Relaxed surfaces of TcZnSn4 (I4/mcm)

Miller indices refer to the conventional cell with roughly a = 7.0 Å, c = 10.8 Å. A slab's termination, or an adsorbate's site, needn't be the most stable one. Unless it was free, the lattice is the bulk crystal's, which may come from another functional.

A (001) slab (16 Sn, 4 Tc and 4 Zn atoms), relaxed in r2SCAN:
24
Lattice="6.9042 0 0 0 6.9042 0 0 0 25.1566" pbc="T T F"
Zn 0 0 7.541
Sn 4.457 1.11 8.648
Sn 1.11 2.448 8.648
Sn 5.794 4.457 8.648
Sn 2.448 5.794 8.648
Tc 3.452 3.452 9.872
Tc 0 0 10.025
Sn 2.374 1.057 11.038
Sn 5.848 2.374 11.038
Sn 1.057 4.53 11.038
Sn 4.53 5.848 11.038
Zn 3.452 3.452 12.494
Zn 0 0 12.663
Sn 2.396 1.078 14.119
Sn 5.826 2.396 14.119
Sn 1.078 4.509 14.119
Sn 4.509 5.826 14.119
Tc 3.452 3.452 15.131
Tc 0 0 15.284
Sn 4.563 1.004 16.509
Sn 1.004 2.342 16.509
Sn 5.9 4.563 16.509
Sn 2.342 5.9 16.509
Zn 3.452 3.452 17.616

A (001) slab (16 Sn, 4 Tc and 4 Zn atoms), relaxed in r2SCAN with the first 12 atoms held:
24
Lattice="6.9042 0 0 0 6.9042 0 0 0 23.6541" pbc="T T F"
Tc 0 0 9.899
Tc 3.452 3.452 9.899
Sn 4.525 1.072 11.076
Sn 1.072 2.38 11.076
Sn 5.832 4.525 11.076
Sn 2.38 5.832 11.076
Zn 0 0 12.578
Zn 3.452 3.452 12.578
Sn 4.525 1.072 14.081
Sn 1.072 2.38 14.081
Sn 5.832 4.525 14.081
Sn 2.38 5.832 14.081
Zn 0 0 7.375
Zn 3.452 3.452 7.375
Sn 2.41 1.042 8.592
Sn 5.862 2.41 8.592
Sn 1.042 4.494 8.592
Sn 4.494 5.862 8.592
Tc 0 0 15.233
Tc 3.452 3.452 15.233
Sn 2.372 1.08 16.39
Sn 5.824 2.372 16.39
Sn 1.08 4.532 16.39
Sn 4.532 5.824 16.39

A (110) slab (24 Sn, 6 Tc and 6 Zn atoms), relaxed in r2SCAN with the first 12 atoms held:
36
Lattice="7.2488 0 0 -0.6728 7.2175 0 0 0 27.5695" pbc="T T F"
Sn 2.755 0.792 12.102
Sn 0.533 2.816 12.102
Zn 0 0 13.026
Tc 5.268 1.804 13.026
Zn 3.288 3.609 13.026
Tc 1.308 5.413 13.026
Sn 6.043 4.401 13.951
Sn 3.821 6.425 13.951
Sn 6.761 1.695 15.467
Sn 3.776 1.914 15.467
Sn 1.555 3.937 15.467
Sn 1.06 6.889 15.467
Sn 6.387 4.087 7.09
Sn 3.477 6.739 7.09
Zn 3.401 3.733 7.978
Zn 6.463 7.093 7.978
Tc 5.268 1.804 8.24
Tc 1.308 5.413 8.24
Sn 2.693 0.848 9.095
Sn 0.595 2.761 9.095
Sn 5.515 0.332 10.587
Sn 5.022 3.277 10.587
Sn 2.796 5.304 10.587
Sn -0.181 5.522 10.587
Sn 6.036 4.407 16.971
Sn 3.828 6.419 16.971
Tc 5.268 1.804 17.882
Tc 1.308 5.413 17.882
Zn 3.36 3.688 17.976
Zn 6.504 7.139 17.976
Sn 2.768 0.781 18.813
Sn 0.52 2.828 18.813
Sn 5.47 0.379 20.417
Sn 5.067 3.23 20.417
Sn 2.746 5.345 20.417
Sn -0.131 5.482 20.417

A (114) slab (40 Sn, 10 Tc and 10 Zn atoms), relaxed in r2SCAN:
60
Lattice="9.7641 0 0 4.882 11.1377 0 0 0 26.7875" pbc="T T F"
Sn 12.205 6.117 7.4
Sn 7.323 4.264 8.142
Sn 4.318 8.272 8.425
Sn 10.328 8.272 8.425
Tc 4.905 5.596 8.838
Tc 9.741 5.596 8.838
Sn 3.948 2.987 8.867
Sn 10.699 2.987 8.867
Zn 4.868 10.863 8.906
Zn 9.778 10.863 8.906
Sn 7.323 6.958 9.243
Sn 7.323 1.575 9.491
Sn 2.441 5.337 10.238
Sn 7.323 10.955 10.33
Tc 4.909 1.287 10.989
Tc 9.738 1.287 10.989
Sn 5.832 3.997 10.954
Sn 8.814 3.997 10.954
Zn 4.877 6.881 11.083
Zn 9.769 6.881 11.083
Sn 10.733 9.621 11.182
Sn 13.677 9.621 11.182
Sn 2.441 2.585 11.621
Sn 7.323 8.336 11.868
Sn 7.323 1.045 12.484
Sn 12.205 6.746 12.823
Sn 5.813 10.851 13.184
Sn 8.834 10.851 13.184
Zn 4.882 2.578 13.394
Zn 9.764 2.578 13.394
Tc 4.889 8.147 13.394
Tc 9.758 8.147 13.394
Sn 5.813 5.443 13.603
Sn 8.834 5.443 13.603
Sn 12.205 9.548 13.964
Sn 2.441 4.111 14.303
Sn 7.323 7.957 14.92
Sn 7.323 2.571 15.167
Sn 3.913 6.673 15.606
Sn 10.733 6.673 15.606
Zn 4.877 9.412 15.705
Zn 9.769 9.412 15.705
Sn 0.95 1.159 15.833
Sn 3.932 1.159 15.833
Tc 4.856 3.869 15.798
Tc 9.791 3.869 15.798
Sn 7.323 5.339 16.458
Sn 12.205 10.956 16.55
Sn 2.441 3.581 17.296
Sn 7.323 9.335 17.545
Sn 5.816 2.168 17.921
Sn 8.83 2.168 17.921
Zn 4.868 5.43 17.881
Zn 9.778 5.43 17.881
Tc 4.905 10.697 17.949
Tc 9.741 10.697 17.949
Sn 4.318 8.021 18.363
Sn 10.328 8.021 18.363
Sn 2.441 0.892 18.646
Sn 12.205 10.176 19.387

A (100) slab (24 Sn, 6 Tc and 6 Zn atoms), relaxed in r2SCAN:
36
Lattice="6.9042 0 0 0 10.7166 0 0 0 23.4891" pbc="T T F"
Sn 2.121 1.99 6.999
Sn 4.783 3.369 6.999
Sn 4.783 7.348 6.999
Sn 2.121 8.727 6.999
Zn 0.07 0 8.205
Zn 6.834 5.358 8.205
Tc 0 2.679 8.434
Tc 0 8.037 8.434
Sn 4.493 1.483 9.309
Sn 2.411 3.875 9.309
Sn 2.411 6.842 9.309
Sn 4.493 9.233 9.309
Sn 1.091 1.503 10.703
Sn 5.814 3.855 10.703
Sn 5.814 6.861 10.703
Sn 1.091 9.214 10.703
Zn 3.452 0 11.745
Tc 3.452 2.679 11.745
Zn 3.452 5.358 11.745
Tc 3.452 8.037 11.745
Sn 5.814 1.503 12.786
Sn 1.091 3.855 12.786
Sn 1.091 6.861 12.786
Sn 5.814 9.214 12.786
Sn 2.411 1.483 14.18
Sn 4.493 3.875 14.18
Sn 4.493 6.842 14.18
Sn 2.411 9.233 14.18
Tc 0 2.679 15.055
Tc 0 8.037 15.055
Zn 6.834 0 15.285
Zn 0.07 5.358 15.285
Sn 4.783 1.99 16.49
Sn 2.121 3.369 16.49
Sn 2.121 7.348 16.49
Sn 4.783 8.727 16.49

A (110) slab (48 Sn, 12 Tc and 12 Zn atoms), relaxed in r2SCAN:
72
Lattice="7.2488 0 0 1.3456 14.4351 0 0 0 29.0861" pbc="T T F"
Sn 5.157 12.641 7.245
Sn 8.061 12.625 7.247
Sn 1.641 0.408 7.45
Sn 2.985 10.422 7.451
Sn 6.731 2.977 8.641
Sn 5.148 7.85 8.652
Sn 4.484 0.879 8.765
Sn 7.391 9.947 8.766
Zn 0.747 7.128 9.546
Zn 3.888 3.691 9.556
Zn 7.168 0.03 9.725
Tc 1.918 1.793 9.733
Tc 2.714 9.027 9.728
Zn 4.704 10.804 9.723
Tc 6.612 12.63 9.725
Tc 5.942 5.41 9.774
Sn 1.213 4.411 10.507
Sn 3.416 6.405 10.508
Sn 1.881 11.623 10.567
Sn 4.096 13.638 10.572
Sn 0.462 1.718 12.124
Sn 3.465 1.927 12.106
Sn 5.682 3.935 12.108
Sn 6.203 6.889 12.103
Sn 1.169 8.896 12.096
Sn 4.169 9.105 12.115
Sn 6.369 11.143 12.121
Sn 6.855 14.114 12.125
Sn 1.202 4.395 13.604
Sn 3.43 6.42 13.599
Sn 1.886 11.607 13.613
Sn 4.094 13.662 13.62
Zn 7.244 0.001 14.548
Zn 3.961 3.609 14.543
Tc 5.946 5.418 14.531
Zn 0.678 7.217 14.539
Tc 2.657 9.027 14.55
Zn 4.634 10.826 14.543
Tc 6.611 12.625 14.536
Tc 1.976 1.8 14.555
Sn 4.491 0.798 15.488
Sn 6.719 2.822 15.482
Sn 5.173 7.991 15.466
Sn 7.381 10.046 15.473
Sn 1.719 0.329 16.983
Sn 2.24 3.282 16.978
Sn 4.457 5.291 16.98
Sn 7.46 5.499 16.962
Sn 2.412 7.539 16.961
Sn 2.898 10.509 16.966
Sn 5.098 12.547 16.971
Sn 8.098 12.756 16.99
Sn 5.171 8.014 18.514
Sn 7.386 10.03 18.519
Sn 4.506 0.813 18.578
Sn 6.708 2.806 18.58
Tc 1.98 1.808 19.312
Tc 6.003 5.424 19.354
Zn 0.754 7.187 19.361
Tc 2.656 9.022 19.361
Zn 4.563 10.848 19.363
Tc 6.553 12.625 19.358
Zn 7.175 0.09 19.54
Zn 4.034 3.526 19.53
Sn 3.438 6.339 20.321
Sn 1.876 11.705 20.32
Sn 1.19 4.24 20.446
Sn 4.119 13.803 20.434
Sn 6.281 6.81 21.636
Sn 6.282 11.231 21.635
Sn 1.206 9.028 21.84
Sn 4.11 9.012 21.842
